Relaxed surfaces of SiZr4Hf2Br12 (P-1)

Miller indices refer to the conventional cell with roughly a = 8.5 Å, b = 8.6 Å, c = 8.6 Å, alpha = 107.3°, beta = 107.3°, gamma = 107.3°. A slab's termination, or an adsorbate's site, needn't be the most stable one. Unless it was free, the lattice is the bulk crystal's, which may come from another functional.

A (010) slab (24 Br, 4 Hf, 2 Si and 8 Zr atoms), relaxed in r2SCAN+rVV10:
38
Lattice="8.5245 0 0 -2.5001 8.1622 0 0 0 29.2628" pbc="T T F"
Br 1.813 5.223 7.457
Br 4.405 2.269 8.077
Zr 4.175 4.888 8.69
Br 4.379 7.603 8.731
Br 6.942 4.879 9.252
Br 0.934 2.022 9.766
Zr 1.222 4.68 10.036
Br 1.016 7.555 10.418
Hf 3.436 2.304 10.553
Si 3.489 4.695 10.992
Hf 3.585 7.109 11.262
Br 5.983 1.856 11.454
Zr 5.797 4.713 11.829
Br 6.08 7.359 12.092
Br 0.057 4.513 12.574
Br 2.652 1.773 13.211
Zr 2.832 4.565 13.32
Br 2.656 7.198 13.769
Br 5.247 4.251 14.406
Br 7.757 1.659 14.857
Br -0.676 6.875 15.493
Zr 1.647 1.346 15.943
Br 1.827 4.138 16.052
Br 4.423 1.398 16.689
Br 4.424 6.714 17.17
Zr 7.207 1.198 17.434
Br 7.021 4.055 17.809
Hf -1.605 6.964 18.001
Si 0.991 1.216 18.271
Hf 1.044 3.607 18.71
Br 0.963 6.518 18.845
Zr 3.257 1.231 19.227
Br 3.546 3.889 19.497
Br 6.063 1.032 20.011
Br 6.125 6.47 20.532
Zr 0.304 1.023 20.572
Br 0.075 3.642 21.186
Br 2.666 0.688 21.806

A (100) slab (24 Br, 4 Hf, 2 Si and 8 Zr atoms), relaxed in r2SCAN+rVV10:
38
Lattice="8.5245 0 0 2.523 8.1413 0 0 0 29.2986" pbc="T T F"
Br 6.938 4.871 7.452
Br 3.51 3.22 8.008
Br 8.478 1.771 8.675
Hf 6.013 2.751 8.739
Br 5.203 0.154 9.253
Br 4.263 6.771 9.754
Zr 6.676 5.642 10.042
Br 9.462 5.047 10.372
Zr 3.733 4.258 10.501
Si 6.006 3.498 11.02
Zr 8.303 2.68 11.288
Br 2.584 1.904 11.484
Zr 5.355 1.284 11.832
Br 7.769 0.181 12.091
Br 6.846 6.793 12.594
Hf 6.105 4.171 13.332
Br 3.542 5.161 13.3
Br 8.624 3.617 13.822
Br 5.165 1.972 14.427
Br 1.861 0.327 14.872
Br 9.45 6.823 15.476
Br 6.006 5.279 15.998
Hf 3.444 6.269 15.967
Br 2.702 3.648 16.705
Br 7.781 2.118 17.208
Zr 1.67 1.015 17.467
Br 4.442 0.395 17.814
Zr 9.77 7.76 18.01
Si 3.543 6.942 18.279
Zr 5.816 6.183 18.798
Br 8.611 5.393 18.927
Zr 2.873 4.799 19.257
Br 5.286 3.669 19.544
Br 1.823 2.145 20.045
Br 7.072 0.528 20.623
Hf 3.536 7.689 20.56
Br 6.039 7.221 21.291
Br 2.611 5.569 21.847

A (001) slab (24 Br, 4 Hf, 2 Si and 8 Zr atoms), relaxed in r2SCAN+rVV10:
38
Lattice="8.5233 0 0 2.5841 8.1361 0 0 0 29.2005" pbc="T T F"
Br 6.98 4.945 7.469
Br 3.432 3.2 7.976
Br 8.496 1.725 8.635
Zr 5.987 2.729 8.654
Br 5.152 0.076 9.275
Br 4.312 6.719 9.696
Hf 6.674 5.585 10.024
Br 9.416 5.009 10.346
Zr 3.729 4.212 10.466
Si 5.997 3.443 10.965
Zr 8.284 2.618 11.235
Br 2.602 1.834 11.429
Hf 5.327 1.243 11.763
Br 7.692 0.128 12.06
Br 6.86 6.779 12.489
Br 3.48 5.101 13.216
Zr 6.089 4.088 13.304
Br 8.656 3.528 13.756
Br 5.084 1.828 14.324
Br 1.808 0.298 14.876
Br 9.344 6.735 15.444
Zr 3.387 6.175 15.897
Br 5.996 5.162 15.985
Br 2.616 3.483 16.711
Br 7.724 1.999 17.141
Hf 1.565 0.884 17.437
Br 4.29 0.293 17.772
Zr 9.716 7.645 17.966
Si 3.479 6.82 18.235
Zr 5.748 6.051 18.735
Br 8.584 5.254 18.854
Hf 2.802 4.678 19.177
Br 5.164 3.544 19.505
Br 1.74 2.051 19.925
Zr 3.489 7.534 20.546
Br 6.92 0.402 20.566
Br 6.044 7.063 21.225
Br 2.497 5.318 21.732

A (110) slab (36 Br, 6 Hf, 3 Si and 12 Zr atoms), relaxed in r2SCAN+rVV10:
57
Lattice="8.5245 0 0 0.0229 13.7684 0 0 0 31.1783" pbc="T T F"
Br 4.43 13.193 7.539
Br 1.794 2.332 8.535
Br 0.994 12.049 8.839
Zr 4.137 1.369 9.428
Hf 3.487 12.025 9.729
Br 6.918 1.068 9.885
Br 5.954 11.154 10.201
Zr 1.209 0.482 10.405
Br 4.372 3.654 10.908
Si 3.45 0.036 11.332
Br 2.683 10.105 11.577
Br 1.892 6.343 11.849
Zr 5.801 13.301 11.967
Br 1.018 2.717 12.322
Br 0.081 12.767 12.5
Hf 3.595 1.92 12.826
Br 7.785 9.09 12.861
Br 6.962 5.259 13.195
Zr 2.87 12.405 13.214
Br 6.099 1.655 13.609
Zr 1.682 8.294 13.692
Br 5.279 11.582 13.949
Hf 0.95 5.094 13.984
Br 4.451 7.961 14.284
Br 3.502 4.259 14.519
Zr 7.241 7.367 14.841
Br 2.66 0.639 14.979
Br 1.819 10.607 15.241
Si 1.001 6.921 15.589
Br 0.183 3.236 15.937
Br 7.867 13.203 16.2
Zr 3.286 6.476 16.338
Br 7.025 9.583 16.659
Br 6.076 5.881 16.894
Br 5.248 2.261 17.229
Hf 1.053 8.748 17.194
Zr 0.32 5.549 17.487
Br 4.428 12.187 17.569
Zr 7.657 1.438 17.964
Br 3.565 8.584 17.983
Br 2.742 4.753 18.318
Hf 6.932 11.922 18.353
Br 1.921 1.076 18.679
Br 0.985 11.126 18.857
Zr 4.726 0.542 19.211
Br 0.11 7.5 19.33
Br 7.844 3.738 19.602
Si 7.054 0.039 19.846
Br 6.155 10.189 20.27
Zr 0.794 13.361 20.774
Br 4.573 2.688 20.977
Br 3.609 12.775 21.293
Hf 7.04 1.818 21.45
Zr 6.39 12.474 21.751
Br 1.009 1.794 22.339
Br 0.208 11.511 22.643
Br 6.097 0.65 23.639

A (011) slab (36 Br, 6 Hf, 3 Si and 12 Zr atoms), relaxed in r2SCAN+rVV10:
57
Lattice="8.5366 0 0 -0.0834 13.723 0 0 0 31.2259" pbc="T T F"
Br 4.374 13.152 7.535
Br 1.708 2.187 8.587
Br 0.772 12.052 8.868
Zr 4.11 1.306 9.452
Zr 3.332 11.918 9.697
Br 6.904 0.997 9.979
Br 5.874 11.096 10.274
Hf 1.197 0.41 10.486
Br 4.327 3.604 10.877
Si 3.348 13.669 11.348
Br 2.535 9.983 11.627
Br 1.845 6.287 11.846
Hf 5.659 13.2 11.966
Br 0.917 2.595 12.264
Br -0.076 12.664 12.486
Zr 3.544 1.846 12.85
Br 7.619 8.95 12.921
Br 6.8 5.235 13.226
Zr 2.724 12.298 13.248
Br 6.099 1.536 13.613
Zr 1.542 8.196 13.702
Zr 0.835 4.999 13.975
Br 5.172 11.536 13.961
Br 4.334 7.85 14.362
Br 3.443 4.209 14.586
Hf 7.143 7.259 14.891
Br 2.547 0.553 15.007
Br 1.693 10.512 15.246
Si 0.88 6.813 15.613
Br 0.066 3.114 15.98
Br 7.749 13.073 16.218
Hf 3.153 6.367 16.335
Br 6.853 9.416 16.64
Br 5.962 5.776 16.864
Br 5.124 2.09 17.265
Zr 0.924 8.626 17.25
Zr 0.218 5.43 17.524
Br 4.197 12.089 17.613
Zr 7.572 1.328 17.978
Br 3.496 8.391 17.999
Br 2.677 4.676 18.304
Zr 6.752 11.78 18.376
Br 1.836 0.961 18.74
Br 0.843 11.031 18.962
Hf 4.638 0.425 19.26
Br 8.451 7.339 19.38
Br 7.761 3.643 19.599
Si 6.865 13.68 19.878
Br 5.969 10.022 20.349
Hf 0.563 13.216 20.74
Br 4.422 2.53 20.952
Br 3.392 12.629 21.247
Zr 6.965 1.708 21.528
Zr 6.186 12.32 21.774
Br 0.988 1.573 22.357
Br 0.051 11.439 22.639
Br 5.922 0.474 23.691

A (03-1) slab (48 Br, 8 Hf, 4 Si and 16 Zr atoms), relaxed in r2SCAN+rVV10:
76
Lattice="8.5366 0 0 1.5333 22.2757 0 0 0 28.5737" pbc="T T F"
Br 6.955 3.312 7.214
Br 3.454 1.66 7.472
Br 6.686 20.619 7.589
Br 1.542 22.251 7.642
Zr 6.013 0.892 7.968
Zr 6.645 3.384 9.852
Br 4.165 4.328 10.02
Hf 3.735 1.701 10.088
Br 7.66 6.046 10.079
Br 5.922 9.419 10.145
Br 0.952 11.139 10.117
Br 0.936 2.477 10.244
Br 2.5 7.748 10.199
Br 9.248 19.692 10.195
Br 4.1 21.508 10.227
Hf 8.257 0.017 10.292
Zr 6.851 20.936 10.266
Si 6.068 1.091 10.522
Zr 8.495 8.676 10.486
Br 6.843 3.569 12.707
Zr 6.008 0.306 12.845
Br 5.037 6.931 12.805
Hf 6.214 9.399 12.824
Zr 9.142 10.921 12.798
Br 6.498 20.194 12.824
Br 3.498 1.642 12.922
Br 1.765 5.124 12.864
Zr 7.831 6.166 12.91
Hf 2.244 7.722 12.887
Si 8.493 8.546 12.871
Br 3.41 10.197 12.898
Br 6.687 11.995 12.85
Br 1.591 13.59 12.943
Br 8.323 16.947 13.006
Br 3.29 18.698 12.963
Br 1.62 22.136 12.962
Br 4.912 15.326 13.057
Zr 2.358 16.235 13.327
Zr 8.508 8.446 15.247
Br 5.955 9.355 15.517
Br 0.709 2.545 15.611
Br 7.576 5.982 15.61
Br 2.543 7.733 15.568
Br 9.275 11.09 15.631
Br 5.835 0.763 15.652
Zr 3.325 2.099 15.728
Br 4.368 4.487 15.749
Br 4.18 12.685 15.723
Br 7.456 14.483 15.676
Hf 4.652 15.282 15.75
Si 2.374 16.135 15.703
Hf 8.622 16.958 15.687
Zr 3.036 18.514 15.664
Br 9.101 19.557 15.71
Zr 1.724 13.76 15.776
Br 5.829 17.75 15.768
Br 4.023 21.111 15.866
Si 3.265 1.314 18.052
Zr 2.371 16.005 18.087
Hf 1.076 2.388 18.281
Br 6.766 3.173 18.347
Zr 4.015 3.745 18.307
Br 9.931 22.204 18.33
Br 1.618 4.988 18.379
Br 4.944 15.261 18.429
Br 8.366 16.932 18.375
Hf 5.598 0.704 18.486
Br 1.378 13.541 18.457
Br 3.206 18.635 18.495
Br 6.701 20.352 18.554
Zr 4.222 21.297 18.721
Zr 3.32 1.512 20.606
Br 0.788 2.429 20.932
Br 4.18 4.062 20.985
Br 5.879 0.745 21.102
Br 3.911 21.369 21.359

A (03-1) slab (48 Br, 8 Hf, 4 Si and 16 Zr atoms), relaxed in r2SCAN+rVV10:
76
Lattice="8.5366 0 0 1.5333 22.2757 0 0 0 28.5737" pbc="T T F"
Br 6.941 3.309 7.203
Br 3.455 1.658 7.482
Br 6.686 20.617 7.594
Br 1.543 22.245 7.648
Zr 6.017 0.891 7.972
Zr 6.673 3.366 9.85
Br 4.186 4.321 10.021
Br 7.66 6.059 10.005
Hf 3.737 1.696 10.099
Br 0.893 11.145 10.133
Br 0.934 2.479 10.249
Br 2.515 7.759 10.166
Br 5.944 9.439 10.155
Br 9.244 19.69 10.207
Br 4.093 21.505 10.232
Hf 8.253 0.016 10.298
Zr 6.843 20.929 10.276
Si 6.066 1.085 10.528
Zr 8.51 8.647 10.471
Br 6.845 3.584 12.701
Zr 5.977 0.285 12.844
Br 1.75 5.15 12.828
Zr 7.8 6.176 12.832
Br 5.025 6.931 12.795
Hf 2.25 7.744 12.846
Hf 6.211 9.388 12.834
Zr 9.178 10.911 12.832
Br 6.486 20.16 12.827
Br 3.487 1.643 12.924
Si 8.493 8.547 12.866
Br 3.424 10.214 12.875
Br 6.711 11.981 12.859
Br 1.578 13.594 12.917
Br 8.343 16.952 13.045
Br 3.239 18.707 13.023
Br 1.599 22.139 12.971
Br 4.927 15.322 13.053
Zr 2.379 16.212 13.329
Zr 8.488 8.468 15.245
Br 2.523 7.728 15.529
Br 5.939 9.359 15.521
Br 5.846 0.762 15.65
Br 0.731 2.542 15.603
Br 7.627 5.973 15.551
Zr 3.356 2.12 15.73
Br 4.38 4.52 15.747
Br 9.288 11.086 15.657
Br 4.155 12.7 15.715
Zr 1.688 13.769 15.742
Br 7.442 14.467 15.699
Hf 4.655 15.293 15.74
Si 2.374 16.134 15.707
Hf 8.616 16.937 15.728
Zr 3.066 18.504 15.742
Br 9.116 19.53 15.746
Br 5.841 17.75 15.778
Br 4.022 21.096 15.873
Si 3.267 1.32 18.046
Zr 2.356 16.034 18.102
Hf 1.08 2.389 18.276
Br 6.773 3.175 18.342
Zr 4.023 3.751 18.298
Br 9.932 22.201 18.325
Br 1.622 4.991 18.367
Br 1.437 13.535 18.441
Br 4.922 15.242 18.419
Br 8.351 16.921 18.408
Hf 5.596 0.709 18.475
Br 3.206 18.622 18.569
Br 6.681 20.359 18.553
Zr 4.193 21.315 18.724
Zr 3.316 1.514 20.602
Br 0.787 2.436 20.926
Br 4.18 4.064 20.979
Br 5.878 0.747 21.092
Br 3.925 21.371 21.371

A (101) slab (36 Br, 6 Hf, 3 Si and 12 Zr atoms), relaxed in r2SCAN+rVV10:
57
Lattice="8.5233 0 0 0.0607 13.7172 0 0 0 31.2211" pbc="T T F"
Br 4.464 13.26 7.538
Br 1.792 2.265 8.508
Br 0.883 11.998 8.848
Hf 4.075 1.342 9.473
Zr 3.431 11.96 9.68
Br 6.814 1.072 9.905
Br 5.942 11.093 10.228
Zr 1.141 0.457 10.42
Br 4.31 3.624 10.828
Si 3.436 13.713 11.34
Br 2.61 10.055 11.687
Br 1.852 6.411 11.861
Zr 5.757 13.232 11.973
Br 0.901 2.692 12.265
Br 0.069 12.682 12.521
Zr 3.515 1.892 12.849
Br 7.734 9.04 12.873
Br 6.801 5.254 13.2
Hf 2.794 12.347 13.214
Br 6.064 1.623 13.603
Hf 1.581 8.251 13.734
Zr 0.84 5.057 13.96
Br 5.167 11.559 13.995
Br 4.305 7.939 14.32
Br 3.436 4.229 14.553
Zr 7.142 7.329 14.86
Br 2.512 0.549 14.99
Br 1.739 10.555 15.203
Si 0.892 6.87 15.611
Br 0.046 3.185 16.018
Br 7.796 13.192 16.232
Zr 3.167 6.411 16.362
Br 6.872 9.511 16.668
Br 6.003 5.801 16.901
Br 5.141 2.181 17.226
Zr 0.945 8.683 17.261
Hf 0.204 5.489 17.487
Br 4.244 12.117 17.618
Hf 7.514 1.393 18.007
Br 3.507 8.487 18.021
Br 2.574 4.7 18.348
Zr 6.794 11.848 18.372
Br 1.716 1.058 18.7
Br 0.884 11.048 18.956
Zr 4.551 0.508 19.248
Br 8.457 7.329 19.361
Br 7.698 3.685 19.534
Si 6.873 0.027 19.881
Br 5.998 10.116 20.393
Zr 0.644 13.283 20.801
Br 4.366 2.648 20.993
Br 3.494 12.669 21.317
Zr 6.878 1.78 21.542
Hf 6.233 12.398 21.748
Br 0.902 1.742 22.373
Br 8.516 11.475 22.713
Br 5.845 0.48 23.683

A (3-10) slab (48 Br, 8 Hf, 4 Si and 16 Zr atoms), relaxed in r2SCAN+rVV10:
76
Lattice="8.5245 0 0 1.5446 22.2071 0 0 0 28.7025" pbc="T T F"
Br 3.525 1.736 7.434
Br 6.946 3.397 7.474
Br 8.491 0.056 7.591
Br 6.708 20.628 7.606
Hf 6.012 0.943 7.953
Zr 3.731 1.806 10.113
Zr 6.687 3.254 10.166
Br 6.037 9.277 10.176
Br 0.957 11.016 10.169
Br 9.259 19.57 10.169
Br 0.942 2.538 10.294
Br 4.278 4.407 10.331
Br 7.752 5.968 10.31
Br 2.501 7.683 10.302
Zr 6.898 20.807 10.337
Br 4.144 21.418 10.258
Si 6.011 0.92 10.358
Zr 9.842 22.202 10.355
Hf 8.549 8.591 10.634
Hf 6.124 0.702 12.763
Zr 6.273 9.411 12.913
Zr 9.207 10.893 12.872
Br 6.798 12.035 12.929
Br 8.524 16.898 12.891
Br 3.432 18.641 12.863
Br 6.87 3.435 12.969
Br 1.791 5.037 13.038
Br 5.127 6.866 13.015
Si 8.556 8.525 13.004
Br 3.467 10.204 12.986
Br 1.732 13.597 13.004
Br 4.998 15.312 13.005
Br 6.69 20.469 13.001
Br 1.655 22.199 13.045
Br 3.556 1.66 13.071
Zr 7.903 6.157 13.132
Zr 2.323 7.657 13.081
Hf 2.516 16.216 13.331
Hf 8.577 8.474 15.371
Br 5.993 0.823 15.632
Zr 8.77 17.033 15.622
Zr 3.19 18.532 15.571
Br 0.913 2.49 15.658
Br 4.403 4.221 15.701
Br 6.095 9.377 15.698
Br 0.837 11.093 15.698
Br 7.627 14.486 15.717
Si 2.537 16.165 15.699
Br 5.967 17.823 15.688
Br 9.302 19.653 15.664
Br 4.223 21.254 15.734
Br 7.662 6.049 15.84
Br 2.569 7.792 15.812
Br 4.296 12.654 15.774
Zr 1.886 13.796 15.83
Zr 4.821 15.278 15.79
Hf 3.424 1.78 15.939
Hf 2.544 16.098 18.069
Si 3.537 1.562 18.345
Zr 1.252 2.488 18.348
Br 6.95 3.272 18.445
Zr 4.196 3.882 18.366
Br 8.592 17.007 18.4
Br 3.341 18.721 18.392
Br 6.815 20.283 18.372
Br 1.627 22.151 18.408
Br 1.834 5.12 18.533
Br 1.612 13.673 18.534
Br 5.056 15.413 18.526
Zr 4.406 21.436 18.537
Zr 5.817 0.676 18.59
Hf 3.537 1.539 20.749
Br 1.057 2.426 21.111
Br 4.386 4.061 21.096
Br 4.147 21.292 21.228
Br 6.023 0.747 21.269

A (10-3) slab (48 Br, 8 Hf, 4 Si and 16 Zr atoms), relaxed in r2SCAN+rVV10:
76
Lattice="8.5233 0 0 -1.7523 22.2499 0 0 0 28.637" pbc="T T F"
Br -0.15 8.532 7.361
Br 4.899 10.221 7.378
Br 6.751 5.205 7.626
Br 3.355 6.861 7.635
Zr 5.867 7.758 8.026
Zr -0.358 8.643 10.006
Hf 5.216 10.167 9.973
Br 7.597 11.281 10.004
Br 4.144 12.858 10.118
Br 0.777 14.632 10.135
Br 5.852 16.259 10.113
Br 4.259 4.207 10.156
Hf 6.566 5.529 10.24
Br 0.756 6.073 10.209
Br 2.384 18.023 10.212
Zr 3.651 6.855 10.323
Br 2.482 9.398 10.269
Zr 3.302 15.498 10.48
Si 5.892 7.907 10.628
Br 6.952 4.66 12.73
Br 5.015 10.517 12.727
Br 6.735 13.737 12.835
Zr 5.602 16.27 12.845
Hf 2.63 17.732 12.847
Zr 5.832 7.006 12.93
Br 1.597 11.962 12.862
Hf 4.005 13.054 12.869
Zr 1.007 14.586 12.875
Si 3.316 15.397 12.878
Br -0.107 17.135 12.887
Br 5.003 18.889 12.868
Br 5.124 1.483 13.027
Br 3.221 6.722 13.024
Br -0.229 8.511 12.987
Br 1.631 20.39 13.043
Br -1.713 22.16 13.041
Br 1.705 3.299 13.109
Zr 2.566 0.787 13.37
Zr 3.313 15.335 15.267
Br 4.173 12.823 15.528
Br 2.658 9.4 15.613
Br 0.754 14.639 15.611
Br 5.839 16.211 15.596
Br 2.495 17.982 15.594
Br 6.107 7.611 15.65
Zr 0.047 9.116 15.707
Si 2.563 0.724 15.759
Zr 4.871 1.536 15.762
Br 7.667 2.384 15.803
Hf 1.873 3.068 15.768
Br 4.281 4.159 15.775
Br -0.877 19.483 15.769
Hf 1.496 20.639 15.79
Br 4.233 21.237 15.75
Zr -1.476 22.101 15.792
Br 0.863 5.605 15.91
Br 7.45 11.462 15.907
Si -0.013 8.214 18.009
Zr 2.576 0.624 18.157
Zr 2.228 9.267 18.314
Br 3.396 6.724 18.368
Br 5.123 10.049 18.428
Hf -0.688 10.592 18.397
Br 1.742 20.348 18.425
Br 5.102 1.49 18.502
Br 1.734 3.263 18.519
Br 1.619 11.914 18.481
Br -1.726 22.112 18.524
Br 6.805 4.841 18.633
Zr 6.237 7.479 18.631
Hf 0.662 5.954 18.664
Zr 0.012 8.363 20.611
Br 2.523 9.261 21.002
Br 7.651 10.917 21.011
Br 0.98 5.9 21.259
Br 6.029 7.589 21.276

A (1-10) slab (24 Br, 4 Hf, 2 Si and 8 Zr atoms), relaxed in r2SCAN+rVV10:
38
Lattice="8.5245 0 0 -3.5014 8.7314 0 0 0 29.2858" pbc="T T F"
Br 1.643 4.026 7.574
Br 4.971 5.355 8.562
Br 4.21 1.653 8.937
Hf 2.483 5.813 9.388
Br -0.013 6.722 9.471
Zr 1.848 2.506 9.848
Br -0.909 3.029 10.162
Br 3.397 8.048 10.509
Zr 4.788 3.603 10.708
Si 2.504 4.334 11.28
Zr 0.217 5.161 11.64
Br 1.649 0.613 11.754
Br 5.951 5.647 12.22
Zr 3.173 6.296 12.562
Br 5.129 1.96 12.839
Hf 2.619 2.694 13.053
Br 0.763 7.068 13.42
Br 0.047 3.253 13.878
Br 4.208 8.325 14.402
Br 3.361 4.714 14.884
Br 2.499 1.054 15.407
Br -1.719 5.971 15.865
Hf -0.073 1.613 16.233
Br 5.941 2.347 16.447
Zr 4.396 6.742 16.723
Br 1.618 7.391 17.066
Br 0.897 3.695 17.532
Zr -1.172 7.878 17.646
Si -3.459 8.705 18.006
Zr 6.283 0.704 18.578
Br 4.172 4.991 18.777
Br 3.455 1.278 19.124
Zr 0.698 1.801 19.438
Br -0.942 6.316 19.815
Hf 5.086 7.226 19.898
Br 6.86 2.655 20.349
Br 2.598 7.683 20.724
Br 0.903 0.281 21.712

A (01-1) slab (24 Br, 4 Hf, 2 Si and 8 Zr atoms), relaxed in r2SCAN+rVV10:
38
Lattice="8.5366 0 0 -3.4599 8.7479 0 0 0 29.3018" pbc="T T F"
Br 1.606 3.994 7.592
Br 4.995 5.315 8.618
Br 4.22 1.686 9.054
Zr 2.442 5.872 9.396
Br -0.119 6.73 9.554
Zr 1.821 2.551 9.896
Br -0.944 3.113 10.213
Br 3.43 8.117 10.51
Hf 4.752 3.664 10.743
Si 2.499 4.4 11.318
Hf 0.206 5.163 11.649
Br 1.532 0.638 11.748
Br 5.944 5.646 12.228
Zr 3.134 6.405 12.562
Br 5.152 2.017 12.804
Zr 2.585 2.705 13.066
Br 0.679 7.119 13.351
Br -0.04 3.383 13.844
Br 4.162 8.365 14.396
Br 3.328 4.833 14.906
Br 2.454 1.067 15.458
Br -1.725 6.079 15.951
Zr -0.172 1.746 16.236
Br 5.797 2.433 16.498
Zr 4.356 6.793 16.74
Br 1.546 7.552 17.074
Br 0.881 3.812 17.554
Hf -1.253 8.036 17.652
Si 8.45 0.05 17.984
Hf 6.198 0.786 18.559
Br 4.06 5.081 18.792
Br 3.358 1.337 19.089
Zr 0.592 1.899 19.406
Br -0.928 6.468 19.748
Zr 5.048 7.326 19.906
Br 6.73 2.764 20.248
Br 2.495 7.883 20.684
Br 0.807 0.456 21.71

A (-111) slab (36 Br, 6 Hf, 3 Si and 12 Zr atoms), relaxed in r2SCAN+rVV10:
57
Lattice="10.0732 0 0 0.797 10.1134 0 0 0 32.166" pbc="T T F"
Br 1.459 0.602 7.507
Br 8.83 9.497 8.01
Br 1.61 7.256 8.849
Zr 9.559 1.267 9.26
Br 0.654 3.666 9.68
Zr 2.747 9.517 9.84
Br 7.277 2.337 10.246
Hf 9.672 8.37 10.265
Br 3.688 1.347 10.559
Br 7.225 8.865 11.243
Si 0.187 0.015 11.392
Hf 1.421 2.105 11.633
Br 9.868 6.311 11.934
Br 3.585 7.773 12.02
Zr 8.057 0.669 12.243
Br 6.413 5.321 12.541
Br 2.812 4.192 12.994
Zr 1.003 8.332 13.066
Br 9.295 2.931 13.352
Br 5.722 1.772 13.695
Br 2.201 0.863 14.034
Zr 4.455 6.124 14.192
Br 9.262 9.463 14.604
Zr 6.989 3.967 14.795
Br 5.806 8.286 15.03
Hf 3.69 2.858 15.23
Br 2.162 7.138 15.368
Br 8.655 5.878 15.7
Si 5.048 4.7 16.083
Br 1.44 3.522 16.466
Br 7.934 2.263 16.798
Hf 6.406 6.543 16.936
Br 4.29 1.115 17.136
Zr 3.107 5.434 17.371
Br 1.631 10.051 17.562
Zr 5.64 3.277 17.974
Br 7.895 8.538 18.132
Br 4.374 7.629 18.471
Br 0.801 6.47 18.814
Zr 9.092 1.069 19.1
Br 7.283 5.209 19.172
Br 3.682 4.08 19.625
Zr 2.038 8.732 19.923
Br 6.51 1.628 20.146
Br 10.301 3.09 20.232
Hf 8.675 7.296 20.533
Si 9.908 9.386 20.775
Br 2.871 0.536 20.923
Br 6.408 8.054 21.607
Hf 0.423 1.031 21.901
Br 2.819 7.064 21.92
Zr 8.146 9.997 22.326
Br 9.442 5.735 22.486
Zr 10.609 8.134 22.906
Br 8.486 2.144 23.317
Br 2.062 10.017 24.156
Br 8.637 8.799 24.659

A (11-1) slab (36 Br, 6 Hf, 3 Si and 12 Zr atoms), relaxed in r2SCAN+rVV10:
57
Lattice="10.1143 0 0 0.7734 10.1152 0 0 0 32.035" pbc="T T F"
Br 5.197 3.984 7.503
Br 6.617 7.428 7.959
Br 8.627 4.297 8.809
Zr 4.622 6.067 9.192
Br 2.109 5.156 9.475
Hf 6.33 3.478 9.826
Zr 7.708 6.459 10.247
Br 3.778 8.433 10.241
Br 4.334 1.829 10.435
Si 5.725 5.256 11.343
Br 7.347 8.949 11.303
Zr 3.536 4.153 11.485
Br 7.914 2.396 11.896
Br 9.697 6.015 11.991
Hf 5.337 7.491 12.204
Br 0.827 9.464 12.529
Br 1.415 2.879 12.883
Zr 7.511 4.982 12.993
Br 3.014 6.534 13.345
Br 4.401 9.872 13.635
Br 4.829 3.334 13.959
Zr 9.515 1.427 14.123
Br 6.626 6.976 14.515
Hf 2.134 8.856 14.748
Br 7.237 0.269 14.921
Zr 2.725 1.954 15.163
Br 8.676 3.777 15.322
Br 10.28 7.317 15.61
Si 0.771 0.735 16.018
Br 2.15 4.268 16.425
Br 3.755 7.808 16.713
Zr 9.706 9.63 16.872
Br 4.42 1.2 17.114
Hf 10.297 2.728 17.287
Br 5.804 4.609 17.52
Zr 2.142 0.043 17.912
Br 7.602 8.25 18.076
Br 8.029 1.713 18.4
Br 9.417 5.05 18.69
Zr 4.92 6.603 19.042
Br 0.901 8.706 19.152
Br 1.489 2.12 19.506
Hf 7.094 4.093 19.831
Br 2.733 5.57 20.044
Br 4.516 9.189 20.139
Zr 8.894 7.431 20.55
Br 5.084 2.636 20.732
Si 6.706 6.329 20.692
Br 8.097 9.755 21.6
Br 8.652 3.151 21.794
Zr 4.723 5.125 21.788
Hf 6.1 8.107 22.209
Br 10.321 6.428 22.56
Zr 7.809 5.517 22.843
Br 3.803 7.288 23.226
Br 5.813 4.157 24.076
Br 7.234 7.6 24.532

A (1-11) slab (36 Br, 6 Hf, 3 Si and 12 Zr atoms), relaxed in r2SCAN+rVV10:
57
Lattice="10.0732 0 0 0.7745 10.0846 0 0 0 32.1612" pbc="T T F"
Br 5.118 4.043 7.494
Br 6.481 7.409 7.978
Br 8.649 4.387 8.781
Hf 4.571 6.03 9.201
Br 2.18 4.904 9.677
Zr 6.351 3.44 9.829
Br 3.701 8.333 10.211
Br 4.548 1.52 10.323
Zr 7.634 6.434 10.262
Br 7.534 8.933 11.228
Si 5.541 5.34 11.306
Zr 3.727 3.703 11.503
Br 7.97 2.375 11.945
Br 9.479 5.83 12.159
Zr 5.469 7.6 12.258
Br 0.858 9.474 12.571
Br 1.436 2.859 12.981
Hf 7.22 4.812 12.971
Br 3.075 6.54 13.431
Br 4.483 9.908 13.709
Br 4.958 3.27 14.033
Hf 9.526 1.389 14.177
Br 6.685 6.842 14.563
Zr 2.198 8.784 14.809
Br 7.267 0.237 14.909
Br 8.614 3.716 15.25
Zr 2.742 1.932 15.252
Br 10.244 7.254 15.696
Si 0.797 0.714 16.081
Br 2.198 4.259 16.465
Br 3.828 7.797 16.911
Zr 9.7 9.582 16.909
Br 4.4 1.192 17.252
Zr 10.244 2.73 17.352
Br 5.756 4.672 17.598
Hf 2.141 0.04 17.984
Br 7.484 8.243 18.128
Br 7.959 1.605 18.453
Br 9.367 4.973 18.73
Hf 5.222 6.702 19.19
Br 0.932 8.654 19.18
Br 1.511 2.04 19.59
Zr 6.973 3.914 19.904
Br 2.962 5.683 20.002
Br 4.471 9.138 20.217
Zr 8.715 7.811 20.658
Br 4.907 2.581 20.933
Si 6.901 6.173 20.855
Br 7.894 9.994 21.838
Br 8.74 3.181 21.95
Zr 4.808 5.08 21.899
Zr 6.09 8.073 22.332
Br 10.262 6.61 22.484
Hf 7.871 5.484 22.961
Br 3.793 7.127 23.38
Br 5.961 4.105 24.183
Br 7.324 7.47 24.668
